Relaxed structures from a DFT study of an O vacancy holding one H in amorphous InGaZnO4 (cooled at 3 K/ps)

They can include metastable forms and reference structures, such as a clean host or a free molecule. Learned potentials proposed many of the starting structures, and made any amorphous part.

A periodic cell (Ga24HIn24O95Zn24, charge -1), relaxed in r2SCAN:
168
Lattice="12.899 0 0 0 12.899 0 0 0 12.899" pbc="T T T"
O 5.182 3.819 0.241
O 5.436 6.622 0.237
O 1.783 2.866 0.303
O 7.801 4.596 0.283
O 2.252 7.763 0.519
O 11.013 8.54 0.52
O 8.042 8.246 0.553
O 8.847 11.003 0.689
O 0.253 5.238 0.752
Ga 9.584 7.383 0.888
Zn 2.034 0.878 1.071
O 6.876 1.663 1.149
Ga 6.215 5.134 1.08
Ga 5.184 1.037 1.182
Zn 3.534 3.467 1.189
In 4.385 8.377 1.191
Zn 1.434 9.589 1.217
O 3.265 10.249 1.224
In 8.386 0.142 1.285
In 9.717 4.371 1.32
In 12.847 3.271 1.413
Zn 10.479 10.163 1.428
O 5.229 12.104 1.501
Ga 11.58 0.151 1.667
In 1.761 6.186 1.805
O 3.708 1.706 2.036
Zn 7.609 9.764 2.008
O 0.165 1.256 2.088
O 10.078 1.065 2.207
O 9.556 6.331 2.41
Ga 3.722 11.519 2.444
O 2.943 4.671 2.486
O 11.514 11.396 2.455
O 5.825 9.102 2.598
O 11.367 3.993 2.722
O 2.179 12.501 2.738
O 6.102 5.46 2.854
O 3.366 7.355 2.87
O 8.603 3.637 2.953
O 9.351 9.457 2.99
O 7.825 11.846 2.97
O 1.144 9.531 3.094
O 0.707 6.722 3.514
Zn 10.083 2.448 3.633
Ga 1.046 0.764 3.731
Zn 11.956 5.555 3.662
O 5.691 1.411 3.818
In 7.99 5.531 3.767
Zn 7.209 2.554 3.946
In 4.171 5.633 3.889
Ga 1.987 8.14 4.02
In 9.703 11.372 4
O 1.981 2.259 4.076
Zn 10.063 8.11 4.133
O 4.624 11.336 4.092
Zn 6.389 12.521 4.061
Ga 3.905 1.963 4.151
Ga 5.09 9.442 4.238
In 0.118 10.519 4.562
O 12.8 12.631 4.718
O 4.131 3.663 4.908
O 3.467 8.923 4.923
O 11.51 2.066 4.953
O 11.265 6.83 5.01
O 8.711 1.873 5.089
O 8.474 7.067 5.065
O 11.105 9.794 5.073
O 7.239 4.151 5.22
Ga 11.083 0.292 5.324
O 12.893 4.501 5.318
Zn 1.906 3.76 5.359
O 6.379 9.285 5.511
Zn 3.346 11.899 5.535
O 2.365 5.748 5.631
O 5.188 6.299 5.596
O 3.589 0.866 5.741
O 0.99 8.472 5.737
O 7.351 12.288 5.823
In 0.334 6.508 5.961
Zn 6.727 7.443 6.011
Ga 11.652 3.447 6.125
Zn 5.576 4.236 6.052
O 1.59 11.119 6.079
Zn 9.836 6.448 6.343
Ga 8.533 0.641 6.469
O 10.116 4.504 6.457
Zn 8.413 3.442 6.55
In 2.633 9.346 6.831
Zn 11.106 9.329 6.882
In 6.348 10.838 6.877
O 10.319 0.412 7.027
O 4.223 10.879 6.974
O 1.784 2.833 7.165
In 3.682 6.008 7.188
Ga 3.064 1.537 7.387
O 7.679 1.788 7.662
H 12.873 0.496 7.785
O 7.362 7.042 7.79
O 10.292 7.81 7.801
O 5.275 4.75 7.86
O 11.862 3.171 7.981
O 12.835 6.07 8.008
O 3.559 7.875 7.964
O 11.896 10.59 8.025
In 0.8 11.834 7.985
O 4.557 2.188 8.248
O 7.8 10.192 8.217
O 8.408 4.233 8.507
Zn 10.442 4.5 8.481
Zn 6.069 1.096 8.643
Zn 11.371 1.246 8.583
In 0.872 4.179 8.556
O 2.774 0.133 8.665
O 2.188 10.385 8.734
O 5.801 12.107 8.701
O 2.842 4.929 8.84
Ga 3.974 11.362 8.817
In 8.534 8.301 8.888
In 6.725 5.579 9.13
Ga 4.259 3.725 9.248
Zn 11.728 7.165 9.2
Ga 8.334 2.589 9.376
O 5.08 9.8 9.403
O 9.69 1.358 9.645
Ga 4.212 8.219 9.643
Ga 6.741 10.61 9.721
Ga 11.307 10.672 9.763
O 10.755 5.556 10.07
O 6.99 1.677 10.307
O 5.332 6.959 10.329
O 11.356 8.856 10.306
O 0.082 11.506 10.279
O 12.261 1.402 10.385
O 5.674 4.202 10.437
O 3.088 2.771 10.522
O 9.838 11.409 10.499
O 0.472 4.137 10.628
O 8.019 6.546 10.56
O 7.806 9.194 10.624
Zn 8.425 0.065 10.675
O 2.701 8.392 10.708
In 3.208 0.744 10.84
O 3.595 11.523 10.792
In 1.839 10.33 10.857
O 8.922 3.509 11.068
Ga 9.174 5.314 11.179
O 7.005 11.645 11.243
O 0.135 7.063 11.394
Ga 12.892 0.069 11.453
In 10.552 1.856 11.598
Ga 1.975 3.767 11.582
Zn 4.718 5.412 11.642
Ga 1.97 7.073 11.729
In 12.058 5.205 11.838
Zn 8.719 10.466 11.802
O 2.782 5.427 11.895
In 6.717 7.842 11.856
Ga 12.136 8.602 11.971
O 1.678 0.142 12.183
In 7.032 2.736 12.17
O 4.742 0.683 12.265
O 8.774 1.062 12.343
In 5.141 11.407 12.349
O 0.532 9.833 12.431
O 5.368 9.354 12.477
O 11.593 0.193 12.738
O 10.152 5.948 12.659
O 11.213 3.4 12.877

A periodic cell (Ga24HIn24O95Zn24, charge -1), relaxed in HSE06:
168
Lattice="12.899 0 0 0 12.899 0 0 0 12.899" pbc="T T T"
O 5.205 3.815 0.234
O 5.457 6.621 0.242
O 1.779 2.883 0.3
O 7.815 4.571 0.306
O 2.274 7.739 0.526
O 8.054 8.254 0.523
O 11.005 8.546 0.507
O 8.824 11.008 0.684
O 0.263 5.234 0.751
Ga 9.583 7.38 0.868
Zn 2.035 0.895 1.061
Ga 5.174 1.017 1.133
O 6.868 1.627 1.122
Ga 6.226 5.127 1.078
Zn 3.547 3.459 1.181
In 4.399 8.371 1.209
Zn 1.444 9.571 1.23
In 8.393 0.141 1.285
In 9.726 4.384 1.328
O 3.268 10.207 1.288
In 12.839 3.273 1.391
Zn 10.461 10.168 1.418
O 5.208 12.092 1.463
Ga 11.579 0.169 1.662
In 1.769 6.177 1.808
O 3.723 1.697 2.01
Zn 7.615 9.757 2.003
O 0.164 1.271 2.086
O 10.074 1.071 2.201
O 9.536 6.336 2.39
O 11.489 11.415 2.432
Ga 3.728 11.524 2.443
O 2.983 4.692 2.461
O 5.835 9.096 2.609
O 11.375 4.001 2.703
O 2.186 12.504 2.725
O 6.117 5.46 2.85
O 3.37 7.356 2.886
O 8.614 3.652 2.962
O 9.354 9.479 2.999
O 7.84 11.879 2.976
O 1.094 9.51 3.105
O 0.727 6.707 3.51
Zn 10.077 2.444 3.634
Ga 1.057 0.762 3.715
Zn 11.98 5.548 3.667
O 5.694 1.428 3.84
In 7.994 5.535 3.762
In 4.185 5.634 3.877
Zn 7.211 2.576 3.973
Ga 1.983 8.143 4.02
In 9.713 11.397 3.978
O 2 2.247 4.077
Zn 10.069 8.129 4.143
O 4.635 11.352 4.086
Zn 6.402 12.542 4.075
Ga 3.916 1.966 4.17
Ga 5.089 9.458 4.237
In 0.119 10.522 4.575
O 12.81 12.634 4.703
O 4.133 3.673 4.9
O 3.455 8.965 4.904
O 11.495 2.073 4.963
O 11.278 6.835 5.006
O 8.708 1.881 5.109
O 8.476 7.064 5.058
O 11.118 9.806 5.085
O 7.247 4.174 5.232
Ga 11.095 0.294 5.324
O 12.887 4.498 5.321
Zn 1.907 3.747 5.374
O 6.359 9.292 5.524
Zn 3.35 11.895 5.54
O 5.169 6.31 5.585
O 2.353 5.73 5.657
O 1.016 8.445 5.746
O 3.579 0.865 5.753
O 7.347 12.296 5.844
Zn 5.573 4.263 6.043
In 0.342 6.498 5.967
Zn 6.723 7.445 6.006
Ga 11.648 3.453 6.131
O 1.583 11.106 6.08
Zn 9.849 6.452 6.329
Ga 8.539 0.643 6.477
O 10.119 4.51 6.474
Zn 8.411 3.446 6.563
In 2.643 9.343 6.823
Zn 11.08 9.357 6.898
In 6.34 10.847 6.876
O 10.327 0.404 7.023
O 4.221 10.877 6.981
O 1.781 2.825 7.183
In 3.673 6.011 7.19
Ga 3.065 1.534 7.401
O 7.689 1.778 7.679
H 0.023 0.483 7.773
O 7.337 7.035 7.795
O 10.266 7.826 7.807
O 5.26 4.768 7.852
O 11.865 3.168 7.979
O 12.825 6.062 8.002
O 3.557 7.875 7.958
O 11.886 10.601 8.045
In 0.791 11.811 7.979
O 4.557 2.194 8.247
O 7.776 10.183 8.209
O 8.404 4.226 8.522
Zn 10.441 4.489 8.491
Zn 11.357 1.252 8.585
In 0.869 4.182 8.557
O 2.792 0.13 8.679
Zn 6.069 1.1 8.659
O 2.177 10.384 8.723
O 5.792 12.105 8.703
O 2.83 4.924 8.826
Ga 3.966 11.362 8.821
In 8.497 8.298 8.868
In 6.71 5.576 9.133
Ga 4.245 3.729 9.239
Zn 11.712 7.164 9.192
Ga 8.328 2.587 9.391
O 5.062 9.805 9.413
Ga 4.202 8.218 9.64
O 9.683 1.362 9.661
Ga 6.727 10.604 9.71
Ga 11.313 10.665 9.785
O 10.76 5.555 10.074
O 6.989 1.691 10.33
O 5.329 6.976 10.333
O 11.391 8.854 10.312
O 0.083 11.498 10.297
O 12.248 1.395 10.381
O 5.65 4.22 10.413
O 3.078 2.76 10.514
O 9.838 11.389 10.51
O 0.47 4.139 10.625
O 8.004 6.528 10.564
O 7.788 9.178 10.604
Zn 8.434 0.061 10.691
O 2.686 8.38 10.695
In 3.198 0.737 10.829
In 1.83 10.31 10.84
O 3.569 11.506 10.8
O 8.928 3.514 11.075
Ga 9.18 5.316 11.171
O 7 11.632 11.228
Ga 12.894 0.074 11.448
O 0.141 7.052 11.421
In 10.558 1.86 11.598
Ga 1.976 3.765 11.571
Zn 4.723 5.412 11.649
Ga 1.976 7.067 11.737
In 12.065 5.204 11.842
In 6.706 7.845 11.85
Zn 8.699 10.449 11.796
O 2.784 5.421 11.874
Ga 12.15 8.593 11.979
O 1.673 0.174 12.171
O 4.732 0.654 12.23
In 7.076 2.729 12.192
In 5.137 11.395 12.322
O 8.793 1.065 12.352
O 0.558 9.809 12.429
O 5.364 9.352 12.491
O 11.605 0.216 12.737
O 10.154 5.943 12.654
O 11.211 3.406 12.87

A periodic cell (Ga24HIn24O95Zn24, charge +1), relaxed in r2SCAN:
168
Lattice="12.899 0 0 0 12.899 0 0 0 12.899" pbc="T T T"
O 11.288 3.363 0.058
O 7.888 4.53 0.158
O 5.461 6.58 0.195
O 1.776 2.93 0.28
O 5.145 3.775 0.288
O 2.272 7.802 0.517
O 8.077 8.151 0.509
O 10.98 8.606 0.474
Zn 2.081 1.025 0.844
O 0.212 5.27 0.785
O 8.664 10.96 0.804
Ga 9.647 7.337 0.875
O 6.902 1.609 1.028
Ga 6.294 5.078 0.978
Zn 3.512 3.471 1.237
In 4.38 8.377 1.17
Zn 1.447 9.609 1.154
In 8.53 0.219 1.301
O 3.264 10.288 1.254
In 9.803 4.256 1.386
Zn 10.383 10.178 1.445
In 12.894 3.299 1.47
O 5.197 12.131 1.502
Ga 5.297 1.067 1.634
Ga 11.664 0.179 1.694
In 1.738 6.21 1.799
Zn 7.593 9.512 1.926
O 0.373 1.164 2.029
O 3.574 1.613 1.994
O 10.252 1.233 2.179
O 2.874 4.66 2.518
O 9.62 6.373 2.474
Ga 3.758 11.477 2.52
O 11.364 11.455 2.521
O 5.838 9.005 2.609
O 6.111 5.375 2.767
O 11.431 3.936 2.855
O 3.364 7.358 2.864
O 8.633 3.618 2.955
O 9.286 9.435 3.036
O 1.062 9.528 3.012
O 8.164 12.279 3.21
O 0.706 6.745 3.541
O 2.363 12.282 3.463
O 5.644 1.396 3.575
Ga 1.134 0.757 3.733
Zn 11.948 5.59 3.711
Zn 10.187 2.364 3.786
In 7.947 5.462 3.756
Zn 7.223 2.528 3.898
In 4.179 5.623 3.857
Zn 9.921 7.896 3.96
Ga 1.963 8.193 3.966
Zn 6.424 12.438 4.027
O 4.802 11.28 4.084
In 9.798 11.297 4.08
Ga 3.874 1.981 4.226
O 1.976 2.286 4.15
Ga 5.105 9.38 4.252
In 0.228 10.646 4.504
O 12.685 12.755 4.606
O 4.193 3.672 4.89
O 3.402 9.029 4.869
O 8.691 1.874 5.026
O 8.424 6.993 5.043
O 11.201 10.019 5.03
O 11.232 6.923 5.065
O 7.237 4.074 5.216
O 11.402 2.121 5.388
Zn 1.873 3.816 5.387
O 12.872 4.578 5.373
Zn 3.297 11.952 5.393
O 2.393 5.761 5.616
O 5.203 6.283 5.577
O 6.346 9.214 5.567
O 0.936 8.586 5.704
O 3.72 0.903 5.781
O 7.106 12.32 5.833
In 0.381 6.59 5.938
O 10.095 12.432 6.016
Ga 11.752 0.478 6.109
Zn 5.602 4.264 6.07
Zn 6.742 7.394 6.055
O 1.496 11.251 6.132
Ga 8.502 0.511 6.227
Ga 11.64 3.653 6.318
Zn 9.763 6.449 6.386
Zn 8.43 3.38 6.561
O 10.065 4.564 6.632
Zn 11.102 9.118 6.629
In 2.568 9.43 6.811
In 6.247 10.799 6.886
O 4.132 10.946 6.926
O 1.827 2.895 7.198
In 3.701 6.038 7.181
Ga 3.122 1.603 7.382
H 10.787 11.342 7.471
O 7.921 1.593 7.624
O 7.49 6.961 7.795
O 10.32 7.842 7.771
O 5.287 4.747 7.882
O 3.509 7.923 7.901
O 11.389 10.713 7.928
O 0.093 6.219 7.988
In 0.793 12.1 7.983
O 11.908 3.329 8.149
O 7.778 10.223 8.195
O 4.61 2.127 8.345
Zn 6.213 1.06 8.52
O 8.303 4.093 8.499
O 2.663 0.21 8.624
In 0.925 4.33 8.579
O 2.113 10.476 8.705
O 5.756 12.106 8.694
Zn 11.751 1.446 8.761
Zn 10.301 4.539 8.761
In 8.56 8.355 8.834
Ga 3.952 11.36 8.785
O 2.902 4.994 8.872
In 6.778 5.508 9.145
Ga 4.259 3.723 9.243
Zn 11.772 7.182 9.177
O 5.067 9.78 9.321
Ga 8.552 2.457 9.362
O 9.941 1.214 9.542
Ga 4.189 8.202 9.582
Ga 6.713 10.606 9.706
Ga 11.226 10.705 9.816
O 10.786 5.778 10.11
O 0.014 11.569 10.133
O 7.161 1.579 10.234
O 11.491 8.928 10.239
O 5.304 6.924 10.257
O 12.488 1.494 10.541
O 3.061 2.803 10.51
O 5.65 4.099 10.502
O 0.478 4.239 10.626
O 7.785 9.146 10.589
O 9.759 11.321 10.61
In 3.25 0.77 10.749
O 7.941 6.388 10.679
O 2.712 8.411 10.687
O 3.626 11.54 10.746
Zn 8.518 12.892 10.704
O 9.423 3.502 10.808
In 1.845 10.346 10.798
O 6.987 11.616 11.236
Ga 0.051 0.006 11.484
Ga 8.939 5.132 11.498
O 0.146 7.107 11.471
In 10.649 1.853 11.627
Ga 1.961 3.822 11.562
Zn 4.693 5.452 11.591
Ga 1.974 7.103 11.727
In 12.008 5.243 11.819
In 6.692 7.81 11.812
O 2.786 5.46 11.921
Zn 8.588 10.404 11.898
In 6.339 2.403 11.983
Ga 12.153 8.657 11.953
O 1.768 0.055 12.128
O 4.828 0.819 12.145
O 8.944 0.947 12.324
O 0.536 9.933 12.378
In 5.159 11.479 12.351
O 5.412 9.385 12.51
O 11.673 0.077 12.768
O 10.163 5.856 12.757

A periodic cell (Ga24HIn24O95Zn24, charge +1), relaxed in HSE06:
168
Lattice="12.899 0 0 0 12.899 0 0 0 12.899" pbc="T T T"
O 11.276 3.378 0.071
O 7.936 4.589 0.242
O 5.476 6.581 0.201
O 1.787 2.944 0.277
O 5.172 3.778 0.28
O 2.295 7.781 0.517
O 8.092 8.186 0.465
O 10.977 8.618 0.458
Zn 2.098 1.049 0.846
O 0.235 5.261 0.775
Ga 9.643 7.348 0.847
O 8.661 10.967 0.801
O 6.881 1.561 0.964
Ga 6.308 5.084 0.986
Zn 3.525 3.484 1.224
In 4.395 8.376 1.178
Zn 1.463 9.594 1.152
In 8.537 0.212 1.301
O 3.275 10.25 1.294
In 12.892 3.302 1.446
In 9.823 4.302 1.419
Zn 10.378 10.186 1.44
O 5.151 12.148 1.457
Ga 11.669 0.18 1.708
Ga 5.325 1.061 1.696
In 1.747 6.208 1.798
Zn 7.605 9.515 1.918
O 0.374 1.181 2.026
O 3.607 1.642 2
O 10.25 1.216 2.196
O 2.908 4.685 2.498
O 9.592 6.391 2.451
Ga 3.77 11.47 2.516
O 11.357 11.457 2.527
O 5.851 9.002 2.609
O 11.453 3.946 2.843
O 6.119 5.371 2.773
O 3.376 7.361 2.871
O 8.658 3.63 2.982
O 9.293 9.44 3.04
O 1.052 9.527 3.015
O 8.176 12.279 3.211
O 2.394 12.31 3.437
O 0.731 6.74 3.534
O 5.669 1.397 3.592
Ga 1.149 0.761 3.716
Zn 11.99 5.578 3.721
Zn 10.191 2.359 3.793
In 7.939 5.454 3.764
Zn 7.244 2.542 3.937
In 4.186 5.627 3.852
Zn 9.912 7.874 3.938
Ga 1.975 8.201 3.958
O 1.978 2.29 4.146
O 4.825 11.285 4.069
In 9.806 11.295 4.069
Zn 6.449 12.439 4.055
Ga 3.871 1.991 4.219
Ga 5.117 9.385 4.245
In 0.224 10.633 4.504
O 12.71 12.747 4.586
O 4.206 3.675 4.873
O 3.411 9.054 4.852
O 11.249 6.92 5.046
O 8.427 6.973 5.045
O 11.205 10.037 5.04
O 8.702 1.875 5.054
O 7.244 4.082 5.242
O 11.412 2.116 5.406
Zn 1.865 3.809 5.4
O 12.866 4.581 5.391
Zn 3.302 11.95 5.377
O 2.39 5.749 5.634
O 5.19 6.284 5.572
O 6.338 9.217 5.575
O 0.969 8.566 5.693
O 3.706 0.908 5.767
In 0.395 6.59 5.938
O 7.122 12.316 5.856
O 10.105 12.437 6.012
Ga 11.77 0.459 6.08
Zn 5.595 4.275 6.069
Zn 6.739 7.39 6.054
O 1.5 11.236 6.107
Ga 8.514 0.51 6.248
Ga 11.642 3.648 6.334
Zn 9.803 6.445 6.361
Zn 8.433 3.377 6.588
O 10.073 4.561 6.658
Zn 11.064 9.17 6.655
In 2.579 9.428 6.792
In 6.235 10.804 6.882
O 4.13 10.945 6.923
O 1.824 2.894 7.208
In 3.7 6.043 7.18
Ga 3.122 1.607 7.371
H 10.769 11.38 7.496
O 7.929 1.584 7.645
O 7.442 6.967 7.819
O 10.288 7.857 7.763
O 5.28 4.762 7.885
O 3.505 7.923 7.891
O 11.348 10.731 7.944
In 0.801 12.107 7.948
O 0.091 6.224 7.975
O 11.92 3.334 8.157
O 7.752 10.229 8.187
O 4.611 2.136 8.319
Zn 6.209 1.055 8.532
O 8.298 4.084 8.525
O 2.656 0.209 8.604
In 0.923 4.348 8.579
O 2.09 10.478 8.674
O 5.737 12.099 8.694
Zn 11.744 1.487 8.821
Zn 10.292 4.542 8.779
In 8.523 8.372 8.793
Ga 3.941 11.349 8.781
O 2.895 4.989 8.852
Ga 4.243 3.72 9.228
In 6.769 5.498 9.157
Zn 11.764 7.189 9.167
O 5.048 9.776 9.321
Ga 8.543 2.457 9.397
O 9.935 1.224 9.569
Ga 4.177 8.195 9.576
Ga 6.693 10.597 9.701
Ga 11.233 10.708 9.829
O 10.808 5.782 10.106
O 0.011 11.582 10.14
O 11.544 8.939 10.231
O 7.156 1.572 10.251
O 5.291 6.928 10.262
O 3.043 2.789 10.49
O 5.622 4.083 10.494
O 12.472 1.5 10.595
O 0.48 4.245 10.622
O 7.764 9.121 10.559
O 9.749 11.285 10.61
In 3.191 0.752 10.714
O 7.899 6.339 10.717
O 2.688 8.396 10.662
O 3.578 11.518 10.732
Zn 8.533 12.874 10.723
O 9.415 3.505 10.836
In 1.817 10.318 10.756
O 6.974 11.595 11.228
Ga 0.045 -0.001 11.507
Ga 1.962 3.819 11.549
Ga 8.919 5.117 11.547
O 0.153 7.102 11.498
Zn 4.7 5.458 11.593
In 10.642 1.863 11.659
Ga 1.978 7.096 11.73
In 12.013 5.248 11.814
In 6.679 7.81 11.803
In 6.228 2.353 11.947
O 2.789 5.454 11.896
Zn 8.566 10.376 11.896
O 4.785 0.783 12.049
Ga 12.165 8.653 11.954
O 1.761 0.08 12.134
O 8.983 0.906 12.338
In 5.138 11.48 12.317
O 0.559 9.917 12.368
O 5.4 9.389 12.507
O 10.183 5.87 12.748
O 11.681 0.057 12.793

A periodic cell (Ga24HIn24O95Zn24, charge +1), relaxed in r2SCAN:
168
Lattice="12.899 0 0 0 12.899 0 0 0 12.899" pbc="T T T"
O 11.243 3.353 0.002
O 7.778 4.484 0.218
O 5.42 6.569 0.236
O 1.696 2.966 0.309
O 5.049 3.801 0.357
O 2.248 7.745 0.542
O 10.984 8.568 0.537
O 8.052 8.043 0.581
O 8.628 10.944 0.787
Zn 1.998 1.034 0.884
O 0.122 5.283 0.855
Ga 9.66 7.299 0.892
O 6.874 1.663 1.103
Ga 6.218 5.065 1.055
Ga 5.157 1.071 1.187
In 4.354 8.358 1.187
In 8.442 0.197 1.324
Zn 3.443 3.468 1.343
In 9.712 4.202 1.304
Zn 1.435 9.566 1.256
O 3.252 10.271 1.287
Zn 10.338 10.163 1.438
In 12.808 3.274 1.48
O 5.241 12.132 1.54
Ga 11.608 0.187 1.702
In 1.694 6.186 1.829
O 3.54 1.576 1.915
Zn 7.556 9.464 1.931
O 0.318 1.16 2.101
O 10.182 1.247 2.139
O 9.774 6.283 2.453
Ga 3.768 11.507 2.519
O 11.301 11.46 2.503
O 5.811 8.959 2.632
O 2.724 4.59 2.723
O 6.142 5.436 2.835
O 8.599 3.643 2.946
O 11.386 3.929 2.86
O 3.331 7.298 2.852
O 9.248 9.442 3.022
O 1.05 9.412 3.103
O 8.088 12.278 3.211
Zn 11.652 5.836 3.342
O 0.583 6.644 3.53
O 2.353 12.251 3.475
O 5.587 1.47 3.689
Ga 1.102 0.681 3.79
Zn 10.147 2.369 3.756
In 8.03 5.498 3.781
Zn 7.164 2.567 3.86
In 4.274 5.7 3.867
Zn 6.327 12.534 3.991
Ga 1.977 8.064 4.075
O 4.772 11.26 4.1
In 9.746 11.315 4.053
Zn 10.005 8.145 4.189
O 1.995 2.181 4.301
Ga 5.104 9.386 4.271
Ga 3.919 1.955 4.4
Zn 1.93 4.156 4.636
In 0.177 10.492 4.619
O 12.677 12.627 4.676
O 3.426 8.958 4.907
O 8.659 1.919 5.011
O 4.104 3.728 4.971
O 11.199 6.82 5.03
O 8.452 7.069 5.031
O 11.062 9.867 5.046
O 7.239 4.129 5.214
O 11.452 2.061 5.272
O 2.419 6.03 5.405
Zn 3.262 11.851 5.4
O 5.231 6.291 5.623
O 6.368 9.227 5.566
O 0.928 8.516 5.723
O 0.317 4.414 5.772
O 7.016 12.355 5.821
O 3.742 0.786 5.87
In 0.243 6.54 5.899
O 10.011 12.439 5.876
Ga 11.674 0.413 6.134
Zn 5.618 4.275 6.084
Zn 6.759 7.42 6.065
Ga 8.441 0.514 6.165
Ga 11.671 3.581 6.206
O 1.493 11.157 6.183
Zn 9.754 6.497 6.409
H 1.413 2.508 6.497
Zn 8.448 3.374 6.507
O 10.113 4.562 6.483
In 2.578 9.337 6.855
Zn 10.977 9.461 6.887
In 6.238 10.807 6.888
O 4.118 10.871 6.964
In 3.636 5.973 7.1
O 1.662 2.426 7.43
Ga 3.183 1.344 7.506
O 7.898 1.588 7.6
O 7.501 6.89 7.772
O 10.258 7.898 7.794
O 5.243 4.717 7.895
O 12.823 6.214 7.996
O 3.473 7.806 7.957
O 11.849 3.262 8.081
O 11.776 10.674 8.064
In 0.715 11.846 8.064
O 7.74 10.157 8.211
O 4.613 2.062 8.379
O 8.384 4.107 8.469
In 0.787 4.313 8.51
Zn 10.362 4.543 8.532
Zn 6.219 0.997 8.553
O 2.692 0.036 8.749
Zn 11.748 1.326 8.676
O 2.799 4.78 8.654
O 5.734 12.052 8.718
O 2.13 10.336 8.777
Ga 3.925 11.272 8.837
In 8.491 8.285 8.897
In 6.737 5.485 9.146
Zn 11.689 7.233 9.193
Ga 8.516 2.448 9.297
Ga 4.258 3.664 9.255
O 5.053 9.715 9.365
O 9.938 1.288 9.56
Ga 4.182 8.134 9.617
Ga 6.69 10.569 9.72
Ga 11.26 10.672 9.823
O 10.725 5.612 10.089
O 7.159 1.556 10.222
O 5.309 6.874 10.303
O 11.36 8.87 10.344
O 0.065 11.506 10.279
O 12.453 1.456 10.482
O 3.073 2.748 10.531
O 5.679 4.095 10.489
O 0.46 4.215 10.6
O 7.98 6.457 10.59
O 7.766 9.138 10.644
O 9.802 11.369 10.613
O 2.73 8.369 10.748
Zn 8.48 12.889 10.683
In 3.299 0.712 10.832
O 3.635 11.468 10.828
In 1.86 10.303 10.891
O 9.023 3.427 11.015
Ga 9.157 5.246 11.206
O 6.989 11.602 11.232
Ga 0.051 0.027 11.492
Ga 1.942 3.762 11.541
O 0.127 7.077 11.465
In 10.617 1.821 11.587
Zn 4.698 5.332 11.672
Ga 1.963 7.062 11.746
In 12.051 5.216 11.854
O 2.759 5.411 11.876
In 6.689 7.762 11.85
Zn 8.61 10.432 11.865
Ga 12.143 8.627 12.007
In 7.048 2.635 12.076
O 1.75 0.081 12.166
O 4.848 0.693 12.228
O 8.835 1.014 12.336
In 5.179 11.398 12.391
O 0.541 9.859 12.464
O 5.437 9.338 12.561
O 10.137 5.843 12.698
O 11.651 0.159 12.769
